Relaxed surfaces of Ho3Fe5O12 (Ia-3d)

Miller indices refer to the conventional cell with roughly a = 12.5 Å. A slab's termination, or an adsorbate's site, needn't be the most stable one. Unless it was free, the lattice is the bulk crystal's, which may come from another functional.

A (100) slab with H2O added as an adsorbate (40 Fe, 2 H, 24 Ho and 97 O atoms, net moment 40 μB), relaxed in r2SCAN+U with the first 46 atoms held:
163
Lattice="12.3431 0 0 0 12.3431 0 0 0 27.6831" pbc="T T F"
O 3.383 3.225 6.606
Fe 5.26 3.281 6.612
O 2.792 9.395 6.607
Fe 0.915 9.452 6.613
O 9.564 2.99 6.74
O 8.948 9.161 6.741
O 7.954 0.308 7.323
O 4.285 5.908 7.323
O 10.56 6.479 7.323
O 1.887 12.08 7.323
O 6.453 4.301 7.513
O 12.065 10.472 7.512
O 5.426 1.755 7.609
O 0.746 7.926 7.61
Fe 9.198 1.62 7.826
Fe 9.316 7.791 7.827
Fe 3.108 4.614 7.922
Fe 3.064 10.786 7.922
Ho 9.448 4.629 8.048
Ho 9.067 10.8 8.048
Fe 0.079 0.043 8.109
Fe 6.266 0.004 8.107
Ho 3.026 1.503 8.109
Fe 6.094 6.214 8.109
Fe 12.249 6.176 8.107
Ho 3.147 7.674 8.109
O 0.799 1.815 8.433
O 5.373 7.986 8.434
O 10.526 0.312 8.476
O 11.642 4.412 8.487
O 7.988 6.483 8.477
O 6.873 10.583 8.487
O 1.848 5.798 8.623
O 4.323 11.97 8.623
O 8.496 2.767 9.246
O 10.019 8.938 9.246
O 3.79 3.452 9.255
O 2.382 9.623 9.255
Fe 0 3.086 9.548
Ho 6.172 3.086 9.548
Ho 0 9.257 9.548
Fe 6.172 9.257 9.548
O 6.498 0.714 9.868
O 5.845 5.458 9.868
O 12.017 6.885 9.868
O 0.326 11.63 9.868
O 2.813 1.197 10.401
O 9.544 4.969 10.412
O 3.364 7.368 10.403
O 8.968 11.145 10.409
O 11.094 2.364 10.758
O 1.236 3.787 10.787
O 7.414 8.52 10.75
O 4.939 9.96 10.789
Fe 1.548 0.001 11.101
Fe 7.719 0.003 11.097
Ho 10.794 0.027 11.077
Fe 3.108 3.089 11.104
Fe 9.211 3.078 11.067
Ho 1.535 6.123 11.092
Fe 4.627 6.172 11.103
Ho 7.72 6.184 11.084
Fe 10.796 6.169 11.095
Fe 9.296 9.248 11.052
Fe 3.066 9.264 11.103
Ho 4.639 12.299 11.097
O 4.971 2.373 11.435
O 7.356 3.809 11.44
O 1.207 8.545 11.421
O 11.151 9.979 11.436
O 8.912 1.232 11.816
O 3.435 4.94 11.821
O 9.596 7.396 11.814
O 2.745 11.114 11.816
O 0.325 0.71 12.303
O 12.014 5.46 12.307
O 5.847 6.872 12.316
O 6.505 11.634 12.312
Ho 12.323 3.08 12.617
Ho 6.188 9.252 12.61
Fe 6.17 3.084 12.702
Fe 0.01 9.259 12.683
O 8.535 9.566 12.934
O 2.376 2.758 12.952
O 9.954 3.399 12.974
O 3.802 8.935 12.958
O 4.297 0.297 13.431
O 8.051 5.846 13.45
O 1.884 6.475 13.42
O 10.461 12.044 13.42
O 6.895 1.851 13.903
O 5.467 4.321 13.908
O 11.648 8.019 13.883
O 0.722 10.501 13.875
Fe 3.09 1.524 14.137
Fe 3.087 7.694 14.135
Ho 9.277 7.705 14.138
Fe 9.254 10.808 14.109
Fe 6.144 0.026 14.184
Ho 9.251 1.544 14.174
Ho 3.093 4.62 14.18
Fe 9.248 4.616 14.193
Fe 6.203 6.133 14.186
Fe 0.038 6.193 14.174
Ho 3.074 10.799 14.183
Fe 12.311 12.319 14.184
O 11.661 1.857 14.488
O 0.714 4.311 14.458
O 6.865 8.022 14.488
O 5.483 10.473 14.478
O 1.843 0.356 14.897
O 10.5 5.835 14.876
O 4.324 6.521 14.91
O 8.011 11.964 14.895
O 3.836 2.729 15.336
O 2.317 8.898 15.324
O 10.001 9.599 15.311
O 8.524 3.425 15.434
Fe 0.035 3.094 15.678
Fe 6.156 9.244 15.673
Ho 0.008 9.266 15.924
O 5.787 0.655 16.042
Ho 6.193 3.064 15.986
O 0.395 6.83 16.048
O 11.96 11.631 16.03
O 6.547 5.512 16.079
O 9.653 1.124 16.517
O 2.694 4.954 16.529
O 8.886 7.358 16.514
O 3.46 11.122 16.522
O 11.012 3.67 16.846
O 1.262 2.591 17.01
O 4.854 8.775 16.979
O 7.457 9.705 16.992
Fe 3.226 3.05 17.122
Ho 4.589 6.133 17.15
Ho 10.854 6.191 17.101
Fe 2.884 9.227 17.117
Fe 9.442 9.263 17.101
Ho 7.694 12.292 17.137
Ho 1.53 0.011 17.15
Fe 9.161 2.88 17.219
Fe 1.513 6.129 17.409
Fe 7.628 6.302 17.372
Fe 4.631 12.324 17.371
Fe 10.835 12.279 17.398
O 4.841 3.942 17.549
O 11.038 8.385 17.519
O 1.306 10.119 17.544
O 7.47 2.138 17.574
O 3.345 1.234 17.862
O 2.815 7.397 17.877
O 9.502 11.056 17.889
O 8.962 5.072 18.073
O 12.139 0.813 18.414
O 0.186 5.267 18.441
O 5.925 11.45 18.449
O 6.371 7.083 18.49
Ho 12.113 3.064 18.589
Ho 6.128 9.282 18.563
H 8.95 4.664 18.95
O 9.973 2.852 19.172
H 9.552 2.203 19.741

A (100) slab with H2O added as an adsorbate (40 Fe, 2 H, 24 Ho and 97 O atoms, net moment 40 μB), relaxed in r2SCAN+U with the first 46 atoms held:
163
Lattice="12.3431 0 0 0 12.3431 0 0 0 27.6831" pbc="T T F"
O 3.383 3.225 6.606
Fe 5.26 3.281 6.612
O 2.792 9.395 6.607
Fe 0.915 9.452 6.613
O 9.564 2.99 6.74
O 8.948 9.161 6.741
O 7.954 0.308 7.323
O 4.285 5.908 7.323
O 10.56 6.479 7.323
O 1.887 12.08 7.323
O 6.453 4.301 7.513
O 12.065 10.472 7.512
O 5.426 1.755 7.609
O 0.746 7.926 7.61
Fe 9.198 1.62 7.826
Fe 9.316 7.791 7.827
Fe 3.108 4.614 7.922
Fe 3.064 10.786 7.922
Ho 9.448 4.629 8.048
Ho 9.067 10.8 8.048
Fe 0.079 0.043 8.109
Fe 6.266 0.004 8.107
Ho 3.026 1.503 8.109
Fe 6.094 6.214 8.109
Fe 12.249 6.176 8.107
Ho 3.147 7.674 8.109
O 0.799 1.815 8.433
O 5.373 7.986 8.434
O 10.526 0.312 8.476
O 11.642 4.412 8.487
O 7.988 6.483 8.477
O 6.873 10.583 8.487
O 1.848 5.798 8.623
O 4.323 11.97 8.623
O 8.496 2.767 9.246
O 10.019 8.938 9.246
O 3.79 3.452 9.255
O 2.382 9.623 9.255
Fe 0 3.086 9.548
Ho 6.172 3.086 9.548
Ho 0 9.257 9.548
Fe 6.172 9.257 9.548
O 6.498 0.714 9.868
O 5.845 5.458 9.868
O 12.017 6.885 9.868
O 0.326 11.63 9.868
O 2.812 1.197 10.403
O 9.545 4.972 10.411
O 3.362 7.368 10.404
O 8.968 11.142 10.409
O 11.098 2.355 10.752
O 1.235 3.788 10.789
O 7.414 8.522 10.752
O 4.937 9.959 10.789
Fe 1.547 0.001 11.102
Ho 10.795 0.023 11.074
Fe 3.108 3.091 11.105
Fe 9.215 3.076 11.055
Ho 1.535 6.125 11.096
Fe 4.626 6.172 11.105
Ho 7.719 6.192 11.079
Fe 10.798 6.171 11.097
Fe 9.299 9.246 11.056
Fe 3.064 9.263 11.104
Ho 4.637 12.298 11.099
Fe 7.716 12.34 11.097
O 4.968 2.374 11.432
O 7.36 3.807 11.441
O 1.205 8.545 11.426
O 11.153 9.98 11.437
O 8.911 1.229 11.809
O 3.433 4.941 11.822
O 9.6 7.399 11.815
O 2.742 11.114 11.819
O 0.326 0.708 12.307
O 12.013 5.461 12.312
O 5.844 6.873 12.317
O 6.501 11.63 12.314
Ho 12.329 3.079 12.618
Ho 6.186 9.249 12.613
Fe 6.167 3.084 12.697
Fe 0.008 9.259 12.688
O 9.974 3.393 12.946
O 8.536 9.566 12.941
O 2.376 2.762 12.958
O 3.799 8.937 12.961
O 4.291 0.296 13.436
O 8.05 5.862 13.427
O 1.884 6.474 13.43
O 10.459 12.04 13.421
O 6.88 1.835 13.885
O 5.464 4.317 13.91
O 11.639 8.017 13.883
O 0.715 10.501 13.887
Fe 3.085 1.524 14.141
Ho 9.242 1.536 14.147
Fe 9.263 4.636 14.123
Fe 3.09 7.695 14.141
Fe 9.252 10.807 14.118
Fe 6.14 0.021 14.189
Ho 3.092 4.625 14.187
Fe 6.209 6.134 14.198
Fe 0.036 6.196 14.183
Ho 9.271 7.71 14.155
Ho 3.07 10.799 14.188
Fe 12.308 12.319 14.189
O 11.658 1.859 14.488
O 0.702 4.307 14.475
O 6.87 8.022 14.488
O 5.481 10.472 14.484
O 1.839 0.361 14.91
O 10.495 5.822 14.885
O 4.336 6.529 14.912
O 8.011 11.971 14.899
O 3.834 2.729 15.342
O 8.484 3.439 15.32
O 2.321 8.901 15.33
O 10.006 9.599 15.317
Fe 0.034 3.079 15.69
Fe 6.164 9.243 15.677
Ho 0.002 9.266 15.937
Ho 6.151 3.079 15.962
O 0.385 6.844 16.044
O 11.955 11.657 16.044
O 5.788 0.668 16.053
O 6.56 5.492 16.077
O 9.63 1.187 16.507
O 2.708 4.965 16.519
O 8.88 7.356 16.544
O 3.454 11.129 16.526
O 11.015 3.605 16.899
O 1.277 2.608 17.026
O 4.865 8.777 16.988
O 7.467 9.717 16.981
Fe 9.095 3.034 17.067
Fe 3.231 3.056 17.131
Ho 10.823 6.192 17.12
Fe 2.891 9.234 17.121
Fe 9.438 9.269 17.107
Ho 7.698 12.336 17.142
Ho 1.522 0.011 17.162
Ho 4.624 6.15 17.157
Fe 1.524 6.146 17.384
Fe 7.695 6.187 17.412
Fe 4.634 12.319 17.381
Fe 10.809 12.335 17.379
O 11.034 8.392 17.531
O 1.307 10.129 17.548
O 7.491 2.207 17.558
O 4.839 3.946 17.556
O 3.341 1.231 17.871
O 2.825 7.407 17.871
O 9.498 11.088 17.866
O 9.008 4.93 17.979
O 12.087 0.877 18.433
O 0.211 5.277 18.424
O 5.933 11.444 18.448
O 6.409 7.063 18.469
Ho 12.172 3.103 18.61
Ho 6.165 9.258 18.559
H 9.53 4.2 19.063
O 10.088 3.463 19.625
H 9.466 2.956 20.152

A (100) slab with H2O added as an adsorbate (40 Fe, 2 H, 24 Ho and 97 O atoms, net moment 40 μB), relaxed in r2SCAN+U with the first 46 atoms held:
163
Lattice="12.3431 0 0 0 12.3431 0 0 0 27.6831" pbc="T T F"
Ho 12.341 3.084 6.606
Ho 6.173 9.257 6.606
O 12.102 0.889 6.742
O 0.24 5.283 6.742
O 6.412 7.06 6.742
O 5.931 11.454 6.742
O 3.335 1.25 7.286
O 9.008 4.92 7.285
O 2.836 7.421 7.286
O 9.507 11.092 7.284
O 7.44 2.208 7.673
O 4.904 3.963 7.674
O 11.075 8.38 7.674
O 1.268 10.135 7.673
Fe 4.646 0.013 7.803
Fe 1.526 6.185 7.803
Fe 7.698 6.156 7.802
Fe 10.817 12.327 7.802
Ho 7.701 0.025 8.023
Fe 3.299 3.088 7.995
Fe 9.046 3.083 7.997
Ho 4.643 6.146 8.024
Ho 10.814 6.196 8.024
Fe 2.873 9.259 7.996
Fe 9.47 9.254 7.996
Ho 1.529 12.318 8.023
O 1.306 2.625 8.177
O 11.037 3.552 8.178
O 4.865 8.795 8.177
O 7.478 9.721 8.178
O 9.629 1.192 8.62
O 2.716 4.979 8.622
O 8.886 7.363 8.62
O 3.456 11.151 8.622
O 5.787 0.67 9.17
O 6.555 5.502 9.172
O 0.384 6.841 9.171
O 11.96 11.674 9.171
Fe 0 3.086 9.464
Ho 6.172 3.086 9.464
Ho 0 9.257 9.464
Fe 6.172 9.257 9.464
O 3.799 2.76 9.784
O 8.544 3.412 9.784
O 2.372 8.931 9.784
O 9.971 9.583 9.784
O 1.859 0.354 10.272
O 10.482 5.817 10.28
O 4.316 6.522 10.28
O 8.027 11.992 10.278
O 11.653 1.867 10.686
O 0.684 4.304 10.688
O 6.867 8.041 10.684
O 5.48 10.473 10.687
Fe 6.153 0.007 10.992
Fe 3.091 1.547 11.021
Ho 9.278 1.54 10.97
Ho 3.058 4.635 10.971
Fe 9.253 4.622 11.031
Fe 0.012 6.177 10.989
Fe 6.191 6.164 10.992
Fe 3.076 7.714 11.016
Ho 9.233 7.708 10.98
Ho 3.109 10.807 10.971
Fe 9.257 10.793 11.016
Fe 12.339 12.339 10.98
O 6.892 1.856 11.329
O 5.458 4.316 11.333
O 11.617 8.027 11.323
O 0.726 10.484 11.322
O 4.299 0.317 11.737
O 8.044 5.85 11.749
O 1.861 6.496 11.737
O 10.478 12.021 11.724
O 2.36 2.77 12.213
O 9.98 3.402 12.235
O 3.787 8.94 12.218
O 8.541 9.581 12.228
Fe 0.005 9.252 12.535
Fe 6.18 3.087 12.553
Ho 12.336 3.083 12.594
Ho 6.175 9.26 12.589
O 0.353 0.714 12.847
O 11.997 5.45 12.858
O 5.836 6.908 12.855
O 6.507 11.614 12.858
O 8.944 1.235 13.34
O 3.395 4.944 13.335
O 9.58 7.419 13.367
O 2.747 11.114 13.361
O 4.935 2.39 13.745
O 11.124 9.975 13.737
O 7.408 3.774 13.778
O 1.205 8.549 13.769
Fe 7.74 0.003 14.046
Ho 10.809 0.019 13.985
Fe 4.6 6.175 14.035
Fe 3.085 3.096 14.091
Fe 9.263 3.067 14.134
Ho 1.519 6.111 14.058
Ho 7.704 6.228 14.077
Fe 10.776 6.178 14.059
Fe 3.067 9.267 14.088
Fe 9.263 9.265 14.13
Fe 1.548 12.339 14.084
Ho 4.638 12.301 14.059
O 1.199 3.782 14.443
O 4.94 9.942 14.43
O 11.131 2.34 14.475
O 7.393 8.564 14.463
O 2.817 1.18 14.781
O 9.521 4.998 14.788
O 3.327 7.338 14.783
O 9.014 11.198 14.794
O 6.499 0.776 15.206
O 5.854 5.467 15.224
O 12.029 6.897 15.255
O 0.252 11.655 15.274
Ho 12.283 9.251 15.632
Ho 6.18 3.099 15.65
Fe 0.006 3.072 15.77
Fe 6.153 9.261 15.753
O 3.775 3.459 15.904
O 10.01 8.97 15.949
O 2.366 9.619 15.921
O 8.595 2.755 15.997
O 4.375 11.923 16.563
O 1.784 5.704 16.664
O 7.967 6.565 16.664
O 6.937 10.629 16.683
O 0.867 1.82 16.814
O 11.494 4.362 16.767
O 5.319 7.985 16.781
Fe 6.282 0.058 16.991
O 10.58 0.402 16.98
Fe 12.203 6.146 17.038
Fe 6.053 6.181 17.021
Fe 0.143 0.037 17.077
Ho 3.136 1.502 17.079
Ho 9.269 4.736 17.097
Ho 3.085 7.616 17.05
Ho 9.127 10.849 17.149
Fe 3.132 4.547 17.327
Fe 3.094 10.748 17.251
Fe 9.21 1.63 17.415
Fe 9.285 7.845 17.371
O 5.491 1.783 17.451
O 6.564 4.338 17.546
O 0.685 7.91 17.541
O 12.061 10.473 17.645
O 7.974 0.354 17.837
O 4.286 5.898 17.816
O 10.497 6.487 17.811
O 1.934 12.059 17.83
O 8.975 9.225 18.462
Fe 0.897 9.427 18.543
O 3.525 3.175 18.576
O 2.763 9.349 18.559
O 9.248 3.097 18.668
Fe 5.487 3.236 18.681
H 8.51 3.036 19.304
O 6.617 3.008 20.124
H 6.399 2.464 20.883

A (100) slab (40 Fe, 24 Ho and 96 O atoms, net moment 40 μB), relaxed in r2SCAN+U with the first 46 atoms held:
160
Lattice="12.3431 0 0 0 12.3431 0 0 0 27.6831" pbc="T T F"
Ho 12.341 3.084 6.606
Ho 6.173 9.257 6.606
O 12.102 0.889 6.742
O 0.24 5.283 6.742
O 6.412 7.06 6.742
O 5.931 11.454 6.742
O 3.335 1.25 7.286
O 9.008 4.92 7.285
O 2.836 7.421 7.286
O 9.507 11.092 7.284
O 7.44 2.208 7.673
O 4.904 3.963 7.674
O 11.075 8.38 7.674
O 1.268 10.135 7.673
Fe 4.646 0.013 7.803
Fe 1.526 6.185 7.803
Fe 7.698 6.156 7.802
Fe 10.817 12.327 7.802
Ho 7.701 0.025 8.023
Fe 3.299 3.088 7.995
Fe 9.046 3.083 7.997
Ho 4.643 6.146 8.024
Ho 10.814 6.196 8.024
Fe 2.873 9.259 7.996
Fe 9.47 9.254 7.996
Ho 1.529 12.318 8.023
O 1.306 2.625 8.177
O 11.037 3.552 8.178
O 4.865 8.795 8.177
O 7.478 9.721 8.178
O 9.629 1.192 8.62
O 2.716 4.979 8.622
O 8.886 7.363 8.62
O 3.456 11.151 8.622
O 5.787 0.67 9.17
O 6.555 5.502 9.172
O 0.384 6.841 9.171
O 11.96 11.674 9.171
Fe 0 3.086 9.464
Ho 6.172 3.086 9.464
Ho 0 9.257 9.464
Fe 6.172 9.257 9.464
O 3.799 2.76 9.784
O 8.544 3.412 9.784
O 2.372 8.931 9.784
O 9.971 9.583 9.784
O 1.854 0.351 10.278
O 10.488 5.819 10.281
O 4.318 6.522 10.278
O 8.027 11.99 10.281
O 11.654 1.866 10.685
O 0.687 4.302 10.689
O 6.86 8.038 10.685
O 5.484 10.474 10.688
Fe 6.155 0.007 10.99
Fe 3.091 1.544 11.013
Ho 9.282 1.536 10.977
Ho 3.059 4.636 10.966
Fe 9.256 4.621 11.025
Fe 0.017 6.178 10.99
Fe 6.193 6.163 10.991
Fe 3.081 7.715 11.013
Ho 9.232 7.708 10.977
Ho 3.113 10.808 10.966
Fe 9.258 10.793 11.024
Fe 12.322 12.335 10.99
O 6.893 1.856 11.328
O 5.449 4.315 11.326
O 11.621 8.028 11.328
O 0.723 10.487 11.326
O 4.302 0.323 11.735
O 8.045 5.849 11.741
O 1.87 6.495 11.735
O 10.469 12.021 11.741
O 2.371 2.767 12.212
O 9.982 3.401 12.226
O 3.801 8.939 12.212
O 8.532 9.573 12.226
Fe 6.172 3.088 12.54
Fe 0 9.26 12.54
Ho 12.333 3.083 12.589
Ho 6.182 9.254 12.59
O 0.327 0.722 12.861
O 12.015 5.449 12.864
O 5.845 6.893 12.862
O 6.5 11.621 12.864
O 3.408 4.942 13.346
O 2.763 11.114 13.347
O 8.938 1.243 13.356
O 9.576 7.415 13.357
O 7.396 3.804 13.749
O 11.119 9.976 13.748
O 4.953 2.391 13.761
O 1.218 8.562 13.761
Fe 4.621 6.161 14.049
Fe 1.55 12.332 14.05
Fe 7.727 0.016 14.052
Ho 10.793 0.034 14.072
Fe 3.096 3.094 14.075
Fe 9.256 3.084 14.128
Ho 1.53 6.125 14.062
Ho 7.722 6.206 14.074
Fe 10.787 6.188 14.051
Fe 3.075 9.265 14.075
Fe 9.258 9.256 14.128
Ho 4.641 12.297 14.062
O 1.225 3.767 14.435
O 4.946 9.939 14.436
O 11.124 2.367 14.476
O 7.39 8.54 14.476
O 2.81 1.179 14.769
O 9.545 4.998 14.769
O 3.362 7.351 14.769
O 8.97 11.171 14.769
O 6.486 0.782 15.233
O 12.028 6.953 15.233
O 5.873 5.449 15.256
O 0.297 11.621 15.256
Ho 6.24 3.087 15.627
Ho 12.274 9.259 15.626
Fe 0.02 3.07 15.751
Fe 6.151 9.242 15.751
O 8.519 2.786 15.95
O 3.781 3.441 15.919
O 9.995 8.959 15.949
O 2.39 9.612 15.919
O 1.801 5.777 16.553
O 4.37 11.948 16.554
O 10.552 0.342 16.745
O 11.615 4.447 16.689
O 7.963 6.512 16.74
O 6.9 10.619 16.689
O 0.84 1.794 16.803
O 5.332 7.965 16.803
Fe 0.102 0.012 17.04
Fe 6.292 0.051 17.017
Ho 3.067 1.466 17.039
Fe 6.069 6.183 17.039
Fe 12.222 6.223 17.017
Ho 3.104 7.638 17.039
Ho 9.421 4.671 17.13
Ho 9.093 10.843 17.131
Fe 3.055 4.575 17.24
Fe 3.116 10.746 17.24
Fe 9.238 1.654 17.383
Fe 9.276 7.826 17.38
O 5.444 1.771 17.548
O 0.728 7.941 17.549
O 6.479 4.305 17.65
O 12.035 10.475 17.649
O 7.968 0.351 17.824
O 4.26 5.851 17.813
O 10.545 6.522 17.823
O 1.911 12.023 17.813
O 9.569 3.045 18.453
Fe 5.239 3.308 18.526
O 8.942 9.215 18.451
Fe 0.932 9.479 18.526
O 3.37 3.192 18.56
O 2.801 9.364 18.56
